Relaxed structures: amorphous SiO2/HfO2 with an oxide layer of 75% Gd and 25% Nb

Each slab has the added oxide between SiO2 below and HfO2 above. Learned potentials melted, quenched and relaxed it. DFT then relaxed only its middle, for up to 12 steps.

A slab (Gd6Hf24Nb2O110Si24), relaxed in r2SCAN:
166
Lattice="10.5 0 0 0 10.5 0 0 0 30" pbc="T T F"
O 8.393 4.509 5.418
O 8.244 7.063 5.408
O 7.973 9.884 5.493
O 0.347 5.81 5.63
O 7.394 2.097 5.761
O 5.726 4.216 5.893
O 3.001 4.612 5.922
Si 9.213 5.822 5.945
O 9.852 1.128 6.097
Si 7.237 3.66 6.197
Si 8.273 8.459 6.25
Si 8.248 0.815 6.269
O 0.649 3.451 6.34
Si 1.443 4.853 6.433
O 4.195 2.248 6.53
Si 4.308 3.884 6.617
O 9.821 8.393 6.686
Si 0.405 1.994 6.977
O 1.873 1.411 7.227
O 1.326 9.439 7.497
Si 3.43 1.327 7.617
O 9.158 5.789 7.572
O 7.431 8.527 7.665
O 3.8 10.243 7.722
O 7.784 0.582 7.823
O 7.485 3.846 7.81
O 1.698 5.361 7.963
Si 0.031 8.687 8.089
O 4.382 4.26 8.221
O 3.086 7.684 8.284
Si 2.68 9.255 8.344
O 10.147 2.132 8.372
Si 8.338 4.94 8.668
Si 7.905 9.722 8.704
Si 1.965 6.646 8.903
O 0.535 7.417 8.96
O 9.495 9.501 9.033
O 3.798 1.893 9.089
Si 4.434 3.293 9.511
O 7.323 5.912 9.49
O 9.349 4.217 9.709
Si 9.74 2.639 9.866
O 2.392 9.694 9.852
O 5.891 3.001 10.241
O 7.375 9.995 10.244
O 8.4 1.856 10.268
O 2.254 6.149 10.389
O 5.349 7.291 10.767
O 3.855 4.011 10.874
Si 6.7 6.362 10.893
O 0.308 2.365 11.08
Si 8.058 0.633 11.266
Si 2.341 9.509 11.44
Si 5.337 3.761 11.59
O 6.209 5.102 11.814
O 7.748 7.155 11.823
O 1.467 8.204 11.838
Si 1.922 6.647 11.886
O 1.706 0.328 12.034
O 9.492 0.319 12.027
O 3.85 9.168 11.97
Si 4.582 7.741 12.137
Si 0.358 1.224 12.291
O 7.014 1.201 12.381
O 3.444 6.613 12.601
O 0.85 5.821 12.714
O 5.112 3.172 13.058
Si 7.291 7.692 13.302
O 5.633 7.694 13.356
O 7.876 9.108 13.598
O 0.57 1.632 13.829
Nb 6.701 2.024 14.112
Gd 4.232 4.867 14.42
O 7.693 6.557 14.399
Nb 0.3 5.995 14.624
O 6.946 3.986 14.788
O 9.819 4.48 14.808
O 5.43 1.01 14.859
O 8.292 1.456 14.925
O 10.484 7.878 14.88
O 2.215 5.803 15.015
Gd 9.037 9.762 15.27
Si 7.153 5.469 15.478
Gd 1.906 1.46 15.6
O 3.215 3.464 15.606
O 5.634 5.842 16.02
O 3.171 10.027 15.974
Gd 1.89 8.264 16.377
O 0.454 10.287 16.416
Gd 8.833 3.137 16.52
O 8.199 5.421 16.675
O 7.348 9.629 16.667
O 0.48 6.082 16.803
Gd 5.164 10.437 16.82
O 0.912 3.035 16.919
Hf 2.175 4.749 16.94
O 6.718 2.48 17.134
O 3.236 6.617 17.241
Hf 5.052 6.429 18.032
O 5.418 8.385 18.009
O 9.436 8.408 18.011
O 3.832 4.218 18.161
O 9.447 1.438 18.259
Hf 9.445 6.138 18.275
O 4.426 1.298 18.406
O 9.394 4.143 18.447
Hf 7.436 8.765 18.439
Hf 0.169 10.106 18.418
Hf 5.591 3.014 18.612
O 1.655 8.715 18.587
O 1.587 1.006 18.796
O 7.463 6.764 18.755
O 1.437 4.803 18.9
Hf 0.475 2.911 19.014
O 5.941 4.965 19.124
O 7.21 10.317 19.6
O 7.119 2.955 19.943
O 3.967 6.491 19.945
Hf 3.204 1.186 20.008
Hf 8.328 1.434 19.98
Hf 3.04 4.513 20.083
Hf 2.676 8.004 20.209
O 9.298 6.01 20.32
O 9.859 10.284 20.267
O 1.979 2.839 20.389
O 4.439 2.881 20.468
Hf 7.427 5.297 20.489
O 3.611 9.812 20.511
O 9.917 2.549 20.656
O 1.312 6.901 20.993
O 6.618 6.866 21.562
O 8.878 8.183 21.897
O 8.327 4.168 21.995
O 3.238 4.535 22.103
O 5.869 1.154 22.212
O 8.575 1.258 22.241
O 5.766 4.601 22.222
O 3.305 8.005 22.227
Hf 9.663 10.066 22.177
O 3.255 1.156 22.263
O 0.483 4.628 22.446
Hf 10.314 6.625 22.429
Hf 4.745 2.882 22.599
Hf 4.851 6.416 22.629
Hf 9.913 2.826 22.706
O 0.555 0.97 22.77
Hf 4.652 10.095 22.942
O 0.577 8.573 22.976
Hf 7.426 7.837 23.3
O 5.451 8.364 23.43
Hf 7.337 4.529 23.624
O 8.73 6.261 23.636
Hf 2.031 4.631 23.748
O 8.165 9.737 23.739
Hf 7.205 1.216 23.777
Hf 2.131 1.352 23.91
Hf 2.271 7.978 23.885
O 3.378 2.952 24.139
O 6.099 2.968 24.107
O 3.456 6.244 24.148
O 6.3 6.203 24.126
O 1.002 6.387 24.19
O 8.574 2.885 24.258
O 0.9 2.961 24.311
O 2.832 9.933 24.334
O 5.589 0.273 24.517

A slab (Gd6Hf24Nb2O110Si24), relaxed in r2SCAN:
166
Lattice="10.5 0 0 0 10.5 0 0 0 29" pbc="T T F"
O 4.413 2.258 5.092
O 3.94 5.146 5.142
O 2.058 3.404 5.281
O 4.41 7.723 5.396
O 5.436 10.142 5.484
O 2.868 0.084 5.553
Si 3.628 3.621 5.626
O 1.858 6.798 5.551
O 9.622 7.086 5.6
Si 4.308 0.776 5.841
O 0.536 1.276 5.79
O 7.02 7.79 5.758
Si 3.434 6.524 5.878
Si 5.616 8.594 6.047
O 0.703 9.109 5.971
O 10.113 3.799 6.122
Si 0.883 2.815 6.21
O 7.891 5.193 6.231
Si 0.564 7.515 6.228
Si 1.424 10.497 6.289
Si 8.194 6.815 6.352
O 8.135 2.381 6.943
Si 8.693 3.921 6.895
O 3.928 3.719 7.215
O 4.317 1.161 7.433
O 3.536 6.479 7.488
O 1.507 2.741 7.726
O 5.439 8.671 7.664
O 0.491 7.145 7.824
O 1.609 0.13 7.911
O 8.406 7.182 7.932
O 6.822 0.281 7.961
Si 7.302 1.797 8.227
Si 4.563 2.6 8.169
O 6.127 2.892 8.267
O 8.848 4.271 8.456
Si 1.221 1.483 8.713
O 10.117 1.404 8.791
Si 6.03 9.64 8.815
Si 9.74 7.282 8.871
Si 4.025 6.605 8.974
O 3.989 2.805 9.631
O 4.904 5.514 9.603
O 10.007 8.65 9.724
O 4.651 10.03 9.713
O 7.858 1.728 9.767
O 9.841 6.03 9.922
O 3.421 7.752 9.855
O 7.033 8.965 9.866
Si 9.03 4.608 10.037
O 1.783 1.702 10.173
Si 9.418 1.72 10.213
O 1.849 9.673 10.307
Si 3.413 9.27 10.517
O 9.772 3.249 10.684
Si 2.993 2.521 10.857
O 7.687 4.795 10.862
Si 0.302 9.524 10.854
O 9.916 0.438 11.118
O 2.308 3.868 11.458
Si 7.063 8.565 11.491
Gd 5.853 5.453 11.609
O 5.842 7.531 11.696
O 3.786 1.7 11.949
O 8.457 7.967 12.012
O 3.668 9.358 12.118
O 0.517 9.018 12.38
O 6.896 9.915 12.407
Gd 5.117 0.481 13.013
O 4.203 4.301 12.994
Si 2.491 4.166 13.056
O 1.807 5.635 13.351
Gd 9.064 9.11 13.741
Gd 2.192 9.183 13.816
O 1.845 3.037 14.006
O 6.687 5.109 14.069
O 6.114 2.166 14.177
O 10.149 7.144 14.353
Nb 5.38 3.893 14.577
Si 0.983 6.247 14.633
O 3.6 0.333 14.789
O 0.564 10.029 15.038
O 7.593 7.812 15.05
O 7.564 10.449 15.196
Gd 8.562 5.778 15.304
O 2.108 7.317 15.254
O 3.728 4.441 15.414
O 0.275 5.024 15.447
O 8.784 2.9 15.689
Gd 0.563 2.825 15.757
O 4.937 8.139 15.948
Hf 7.245 1.751 16.066
Nb 6.638 8.946 16.211
Si 3.894 0.354 16.399
O 5.769 3.258 16.469
O 5.504 0.218 16.569
Hf 0.729 9.591 16.946
O 2.886 9.655 16.927
Hf 3.32 7.568 17.043
O 9.279 9.232 16.982
Hf 3.779 3.78 17.258
O 8.046 6.036 17.345
O 3.617 1.653 17.429
O 0.752 1.042 17.491
O 1.71 3.957 17.499
O 4.041 5.772 17.623
O 1.288 7.588 17.777
O 7.872 1.095 17.927
O 6.889 8.76 18.079
Hf 8.595 9.608 18.721
O 3.829 7.888 18.934
O 0.43 9.54 19.138
O 4.452 3.718 19.182
O 7.619 3.962 19.187
Hf 7.96 5.912 19.218
O 10.037 2.816 19.349
Hf 0.96 4.194 19.332
Hf 0.787 1.122 19.527
O 9.058 7.829 19.506
Hf 7.899 2.149 19.636
Hf 4.229 6.127 19.592
Hf 0.535 7.543 19.634
Hf 4.107 1.805 19.677
O 2.158 2.754 19.824
O 9.963 5.618 19.926
O 6.012 1.135 20.02
O 2.644 0.413 20.14
O 9.292 0.544 20.145
O 2.238 5.776 20.085
O 6.12 6 20.116
O 0.763 1.837 21.76
O 4.264 1.835 21.758
O 7.765 1.835 21.758
O 0.763 7.088 21.768
O 4.263 7.086 21.762
O 7.768 7.085 21.765
O 0.766 4.562 21.96
O 4.264 4.561 21.959
O 7.767 4.56 21.958
O 0.766 9.81 21.957
O 4.266 9.809 21.955
O 7.77 9.808 21.958
Hf 2.516 0.425 22.243
Hf 6.019 0.423 22.242
Hf 9.517 0.425 22.244
Hf 6.017 5.674 22.249
Hf 2.515 5.676 22.251
Hf 9.516 5.676 22.252
Hf 0.765 3.088 23.346
Hf 4.265 3.086 23.344
Hf 7.766 3.086 23.344
Hf 4.267 8.339 23.347
Hf 7.768 8.338 23.349
Hf 0.766 8.341 23.35
O 2.518 1.794 23.714
O 6.016 1.794 23.712
O 9.513 1.792 23.717
O 2.521 7.045 23.723
O 6.013 7.046 23.717
O 9.514 7.043 23.726
O 2.515 4.234 23.774
O 6.016 4.234 23.772
O 9.516 4.233 23.774
O 2.515 9.487 23.77
O 6.018 9.486 23.769
O 9.518 9.485 23.773

A slab (Gd6Hf24Nb2O110Si24), relaxed in r2SCAN:
166
Lattice="10.5 0 0 0 10.5 0 0 0 30" pbc="T T F"
O 0.461 9.756 5.473
O 0.655 1.933 5.578
O 9.621 7.134 5.668
O 3.019 0.403 5.906
O 9.746 4.379 5.972
Si 1.363 0.512 6.082
Si 9.87 8.713 6.166
O 8.379 9.39 6.156
Si 10.28 2.947 6.563
Si 9.252 5.818 6.616
O 5.738 10.232 6.585
O 7.651 5.815 7.021
O 3.642 8.702 7.024
Si 4.124 10.233 6.963
O 8.962 2.128 7.101
O 4.944 6.432 7.099
Si 7.14 9.61 7.213
O 2.16 6.698 7.562
O 0.056 8.493 7.619
O 1.25 0.537 7.699
Si 3.674 7.267 7.734
Si 6.43 6.566 7.814
O 0.745 3.134 7.878
O 6.796 8.162 7.877
O 10.139 5.967 7.972
Si 0.728 7.141 8.215
O 7.773 0.113 8.327
O 4.055 0.388 8.457
Si 8.644 1.46 8.553
Si 0.999 1.764 8.735
O 6.143 5.999 9.335
O 3.961 7.389 9.329
O 10.042 1.385 9.404
O 7.486 2.274 9.435
O 2.334 2.08 9.543
Si 3.531 1.037 9.825
O 0.919 7.349 9.813
Si 5.272 6.999 10.287
O 4.811 1.824 10.447
Si 6.467 1.76 10.612
O 2.756 10.404 10.72
O 6.168 8.245 10.804
O 6.755 0.218 10.913
Si 1.15 6.994 11.363
O 1.638 5.463 11.582
O 4.867 6.192 11.608
Si 6.736 9.395 11.825
O 6.791 2.647 11.908
O 2.128 8.209 11.985
Si 1.885 9.872 11.991
O 1.721 2.763 12.076
O 10.276 7.088 12.226
O 0.291 10.108 12.156
O 8.285 9.234 12.321
Si 1.153 4.183 12.518
O 10.045 4.262 12.797
O 5.793 9.479 13.127
O 5.039 4.117 13.162
Si 4.995 5.75 13.162
Si 9.509 9.874 13.188
O 2.684 10.44 13.286
Si 6.321 3.071 13.391
Gd 3.176 2.265 13.626
O 3.688 6.46 13.81
Si 10.124 7.07 13.836
Gd 3.933 8.69 13.918
O 7.58 3.856 14.015
O 1.947 4.35 13.956
O 6.22 6.387 14.009
O 9.174 0.606 14.146
Si 9.135 4.331 14.17
O 5.645 1.904 14.279
O 8.943 6.026 14.312
O 9.909 8.644 14.26
O 0.92 6.773 14.728
O 9.813 3.523 15.343
Nb 2.586 5.545 15.378
O 2.263 2.052 15.515
Gd 6.825 0.067 15.58
O 4.048 4.463 15.706
O 5.011 9.029 15.747
Nb 7.039 6.711 15.818
O 7.741 8.362 15.852
Gd 10.401 1.531 15.986
O 2.902 7.606 16.139
Gd 0.567 8.235 16.685
Gd 3.917 2.503 16.839
O 1.373 10.223 16.835
O 8.575 0.531 16.868
O 1.654 5.261 16.931
O 8.161 5.689 16.852
O 5.345 6.781 16.91
Si 4.303 8.089 16.882
O 5.351 0.869 16.977
O 4.027 8.961 18.221
O 10.475 1.599 18.525
O 0.148 6.919 18.498
O 3.569 3.961 18.557
O 6.77 4.194 18.646
O 10.261 9.447 18.62
O 6.909 9.463 18.602
O 3.311 1.251 18.7
Hf 1.472 0.234 18.811
O 10.312 4.355 18.771
O 3.387 6.532 18.806
Hf 5.279 0.192 18.919
Hf 8.575 0.199 18.902
O 6.915 1.446 18.932
Hf 8.511 5.354 18.946
Hf 1.601 5.393 18.987
O 6.864 6.667 18.974
Hf 5.149 5.402 19.114
O 1.809 9.178 20.053
Hf 3.369 2.732 20.239
Hf 10.359 2.856 20.206
Hf 3.468 8.005 20.209
Hf 10.387 8.069 20.191
Hf 6.896 8.17 20.243
Hf 6.835 2.879 20.264
O 1.691 3.927 20.387
O 8.556 3.947 20.445
O 8.635 9.2 20.445
O 5.113 9.233 20.454
O 1.581 1.422 20.632
O 5.068 1.444 20.637
O 8.802 1.424 20.629
O 5.087 3.991 20.561
O 8.836 6.647 20.575
O 1.598 6.692 20.668
O 5.094 6.683 20.713
O 3.398 2.588 22.322
O 6.899 2.589 22.322
O 10.4 2.587 22.324
O 3.401 7.838 22.32
O 6.903 7.84 22.319
O 10.403 7.84 22.318
O 3.4 0.061 22.515
O 6.902 0.063 22.516
O 10.4 0.06 22.518
O 3.401 5.312 22.517
O 6.898 5.311 22.517
O 10.397 5.311 22.518
Hf 1.649 1.175 22.806
Hf 5.151 1.176 22.804
Hf 8.652 1.177 22.807
Hf 1.649 6.425 22.802
Hf 5.15 6.427 22.803
Hf 8.648 6.425 22.804
Hf 3.399 3.839 23.906
Hf 6.897 3.839 23.906
Hf 10.399 3.839 23.908
Hf 3.4 9.089 23.904
Hf 6.901 9.09 23.904
Hf 10.4 9.087 23.905
O 1.65 2.543 24.279
O 5.149 2.543 24.276
O 8.651 2.544 24.279
O 1.649 4.985 24.329
O 5.149 4.985 24.331
O 8.646 4.985 24.332
O 1.649 7.793 24.273
O 5.152 7.795 24.274
O 8.65 7.794 24.275
O 1.65 10.235 24.332
O 5.149 10.235 24.328
O 8.649 10.236 24.333

A slab (Gd6Hf24Nb2O110Si24), relaxed in r2SCAN:
166
Lattice="10.5 0 0 0 10.5 0 0 0 30" pbc="T T F"
O 3.448 8.718 5.467
O 0.634 7.739 5.621
O 6.03 9.548 5.596
O 8.596 8.468 5.955
O 4.009 0.845 6.063
O 7.993 0.663 6.228
Si 2.166 7.961 6.192
Si 4.506 9.771 6.178
O 9.42 3.087 6.346
O 9.349 5.873 6.438
O 2.666 6.396 6.419
Si 7.485 9.611 6.369
O 3.148 3.468 6.53
Si 9.773 7.464 6.511
O 10.472 0.589 6.612
Si 9.185 1.55 6.906
Si 3.411 1.947 7.125
Si 2.521 4.906 7.127
Si 9.834 4.478 7.152
O 0.948 4.583 7.3
O 1.863 9.152 7.307
Si 1.078 0.036 7.668
O 2.069 1.305 7.784
O 4.611 9.432 7.775
O 7.209 9.273 7.932
O 10.144 7.732 8.088
O 4.399 2.02 8.423
O 8.902 1.745 8.506
O 3.348 5.159 8.484
O 9.188 4.302 8.64
Si 5.838 8.989 8.73
O 0.243 10.16 9.008
O 5.655 7.423 9.118
Si 10.318 8.634 9.398
Si 9.119 2.961 9.546
Si 2.894 4.991 10.016
Si 4.197 2.266 10.084
O 5.856 9.801 10.138
O 1.309 5.242 10.218
O 3.097 3.425 10.342
O 8.952 8.594 10.274
O 6.299 5.271 10.409
O 0.957 8.008 10.363
O 10.478 2.928 10.46
O 7.837 3.006 10.47
Si 5.37 6.587 10.49
O 3.589 0.928 10.801
O 3.846 6.064 10.779
O 5.455 2.823 10.992
Si 6.703 3.889 11.176
Si 0.374 4.332 11.205
O 9.495 5.043 11.624
O 5.698 7.663 11.673
Si 6.016 9.259 11.665
Si 1.202 8.307 11.928
Si 8.783 8.544 11.88
O 2.453 9.299 12.002
Si 3.399 0.107 12.194
O 7.526 9.518 12.206
O 8.466 7.114 12.532
O 10.265 8.928 12.549
O 1.333 4.248 12.555
O 7.294 4.428 12.606
O 4.953 10.071 12.607
O 1.442 6.966 12.789
Si 8.538 5.49 13
O 2.954 0.864 13.509
Si 1.155 5.529 13.533
O 10.065 5.515 13.935
O 7.873 5.938 14.563
O 5.996 2.727 14.782
Gd 4.616 0.986 14.907
O 5.26 5.414 14.894
O 2.014 5.62 14.879
Gd 9.501 7.517 14.927
O 8.145 9.194 15.027
Si 4.967 3.91 15.33
O 3.597 3.041 15.357
O 6.415 0.33 16.245
Hf 6.817 5.843 16.266
O 0.584 7.696 16.488
O 5.941 7.787 16.619
Nb 7.311 9.217 16.67
Gd 7.14 2.422 16.757
O 0.553 4.395 16.809
Nb 1.867 5.941 16.818
O 3.731 0.466 16.924
Gd 2.041 2.562 16.922
O 5.599 4.098 16.878
O 8.446 7.259 16.903
O 0.831 0.669 17.037
O 8.146 4.444 16.97
O 3.287 7.383 17.075
Gd 2.078 9.374 17.053
O 3.026 4.717 17.561
O 9.043 2.082 17.685
O 8.779 9.626 17.902
Hf 9.633 4.025 18.276
Hf 9.779 7.62 18.44
Hf 4.771 7.689 18.47
O 6.229 6.121 18.597
O 0.975 6.323 18.631
Hf 10.108 0.726 18.694
O 3.388 2.356 18.718
O 6.008 9.469 18.684
O 6.047 2.152 18.763
O 0.702 2.566 18.866
O 0.648 9.283 18.85
Hf 4.507 0.655 18.982
Gd 4.729 4.284 19.018
O 3.409 9.242 19.005
O 9.02 5.833 19.111
O 3.733 6.474 19.628
O 8.668 3.507 19.966
O 8.432 0.633 20.084
O 8.549 7.987 20.069
Hf 7.373 6.089 20.282
Hf 7.235 9.487 20.342
Hf 7.268 2.318 20.403
Hf 2.063 2.533 20.379
Hf 1.983 5.829 20.401
Hf 1.924 9.541 20.427
O 3.202 0.71 20.53
O 3.212 4.141 20.6
O 0.678 0.66 20.71
O 5.906 0.599 20.833
O 6.231 4.271 20.777
O 6.095 7.698 20.791
O 0.757 4.244 20.857
O 1.125 7.689 20.902
O 7.205 2.444 22.473
O 1.956 2.455 22.472
O 1.958 5.943 22.466
O 7.207 5.947 22.47
O 1.958 9.446 22.471
O 7.208 9.441 22.472
O 4.68 2.444 22.665
O 9.928 2.449 22.663
O 4.682 5.944 22.663
O 9.931 5.947 22.659
O 4.682 9.443 22.663
O 9.934 9.449 22.665
Hf 0.546 0.7 22.955
Hf 5.797 0.694 22.956
Hf 0.549 4.198 22.953
Hf 5.797 4.195 22.955
Hf 0.549 7.695 22.95
Hf 5.8 7.693 22.956
Hf 3.212 2.446 24.054
Hf 8.462 2.446 24.056
Hf 3.213 5.943 24.051
Hf 8.465 5.944 24.053
Hf 3.213 9.443 24.053
Hf 8.463 9.444 24.054
O 1.919 0.701 24.425
O 7.169 0.695 24.425
O 1.921 4.201 24.428
O 7.172 4.198 24.425
O 1.921 7.695 24.422
O 7.172 7.696 24.429
O 4.359 0.692 24.478
O 9.61 0.697 24.481
O 4.362 4.194 24.479
O 9.613 4.196 24.478
O 4.362 7.693 24.479
O 9.613 7.694 24.475

A slab (Gd6Hf24Nb2O110Si24), relaxed in r2SCAN:
166
Lattice="10.5 0 0 0 10.5 0 0 0 29" pbc="T T F"
O 6.463 9.793 5.115
O 0.962 0.732 5.168
O 8.982 10.395 5.176
O 3.79 0.089 5.397
O 9.45 2.54 5.417
O 8.366 7.775 5.353
O 7.145 3.904 5.496
O 9.337 5.275 5.726
Si 7.912 9.303 5.694
Si 9.97 1.032 5.776
O 4.889 5.607 5.799
O 4.597 8.189 5.843
Si 2.286 0.317 6.032
O 4.737 3.018 6.039
Si 5.062 9.721 5.953
Si 8.681 3.822 6.064
Si 5.747 4.28 6.231
Si 9.066 6.73 6.408
Si 4.341 6.861 6.704
O 0.046 7.358 6.738
O 1.889 9.407 6.744
O 2.49 1.681 6.906
O 2.732 6.909 7.049
Si 3.699 2.698 7.229
Si 1.471 7.931 7.302
O 7.829 9.237 7.328
O 9.979 0.842 7.392
O 5.452 10.163 7.492
O 8.748 3.639 7.684
O 8.011 6.479 7.667
O 3.157 4.156 7.769
O 6.177 4.528 7.781
O 5.326 6.929 8.014
O 4.516 2.015 8.448
O 0.675 4.201 8.408
Si 6.609 5.971 8.388
Si 6.807 9.943 8.382
O 7.771 0.729 8.782
Si 9.397 0.811 8.9
Si 9.737 3.675 8.946
O 1.331 8.166 8.9
Si 2.171 4.115 9.071
O 2.34 0.115 9.166
Si 3.324 1.391 9.464
O 9.801 2.207 9.61
O 10.242 10.134 9.638
Si 1.251 9.545 9.745
O 2.338 2.646 9.77
O 6.505 9.432 9.931
O 6.841 5.914 9.957
O 9.178 4.641 10.093
O 2.569 5.205 10.179
O 4.18 0.885 10.678
Si 8.02 5.358 10.92
O 1.557 9.185 11.304
Si 6.95 9.912 11.457
O 8.389 0.128 11.568
Si 2.961 5.341 11.772
O 8.679 6.552 11.773
O 7.269 4.284 11.95
O 4.484 4.74 12.024
O 2.924 6.955 12.049
Si 4.228 0.493 12.212
O 5.878 0.396 12.329
Si 2.539 8.472 12.404
O 6.961 8.714 12.548
O 3.877 9.405 12.477
O 1.951 4.514 12.682
Si 5.886 4.789 12.821
O 3.416 1.488 13.128
O 6.217 6.32 13.191
Hf 9.382 0.217 13.319
O 10.227 2.012 13.415
Nb 7.998 7.165 13.534
O 9.54 8.529 13.63
O 1.827 8.569 13.849
Gd 8.456 3.46 13.924
Gd 1.972 2.858 14.03
O 6.134 3.828 14.107
O 7.82 0.854 14.255
O 8.543 5.651 14.546
Gd 6.077 9.769 14.483
O 7.233 8.006 15.163
Hf 0.433 8.572 15.166
O 9.948 10.344 15.348
O 4.074 10.352 15.313
O 3.58 3.61 15.512
O 0.697 4.079 15.822
O 8.035 2.856 15.957
O 0.049 6.805 15.974
Gd 5.696 3.487 16.28
Hf 8.478 0.986 16.407
O 6.773 10.453 16.449
O 2.132 1.667 16.542
Si 0.25 5.369 16.716
O 1.563 9.334 16.743
Nb 3.15 0.079 16.849
Gd 7.853 6.878 16.96
Hf 2.499 3.614 17.17
O 6.415 5.318 17.318
O 9.425 5.195 17.662
O 1.549 5.397 17.747
O 4.335 9.171 17.823
O 4.504 1.328 17.92
O 9.905 0.696 17.966
O 4.234 4.298 17.972
O 7.466 1.494 18.215
O 9.523 8.295 18.201
O 6.837 8.473 18.319
Hf 6.137 10.366 18.417
Hf 0.635 9.492 18.617
O 2.362 0.025 19.089
O 2.228 3.107 19.193
Hf 5.716 4.955 19.222
O 1.895 7.895 19.293
O 7.287 3.801 19.489
Hf 8.875 1.31 19.624
O 7.553 6.423 19.637
Hf 3.711 8.539 19.596
Hf 3.527 1.726 19.714
Hf 8.921 4.868 19.651
Hf 8.272 8.369 19.742
Gd 2.006 5.581 19.903
O 4.494 6.639 20.008
O 7.509 10.243 19.971
O 9.88 3.097 20.138
O 4.821 3.177 20.242
O 10.327 6.338 20.232
O 10.05 10.1 20.226
O 4.785 10.239 20.174
O 3.526 1.405 21.811
O 8.779 1.411 21.797
O 3.527 4.895 21.818
O 8.779 4.907 21.797
O 3.529 8.393 21.811
O 8.781 8.405 21.795
O 0.804 1.407 22.007
O 6.05 1.407 21.995
O 0.805 4.905 22.01
O 6.052 4.905 22
O 0.807 8.408 22.002
O 6.053 8.403 21.991
Hf 4.932 3.155 22.297
Hf 10.188 3.157 22.289
Hf 4.934 6.653 22.296
Hf 10.19 6.657 22.285
Hf 4.936 10.153 22.288
Hf 10.191 10.157 22.286
Hf 2.272 1.403 23.398
Hf 7.52 1.408 23.38
Hf 2.27 4.902 23.402
Hf 7.523 4.908 23.382
Hf 2.271 8.402 23.396
Hf 7.523 8.407 23.377
O 8.811 6.661 23.749
O 8.81 10.158 23.747
O 3.563 3.147 23.775
O 1.119 3.154 23.826
O 6.371 3.157 23.816
O 8.81 3.161 23.754
O 1.119 6.657 23.822
O 3.562 6.652 23.77
O 6.372 6.66 23.816
O 3.563 10.148 23.759
O 1.12 10.155 23.823
O 6.372 10.157 23.81
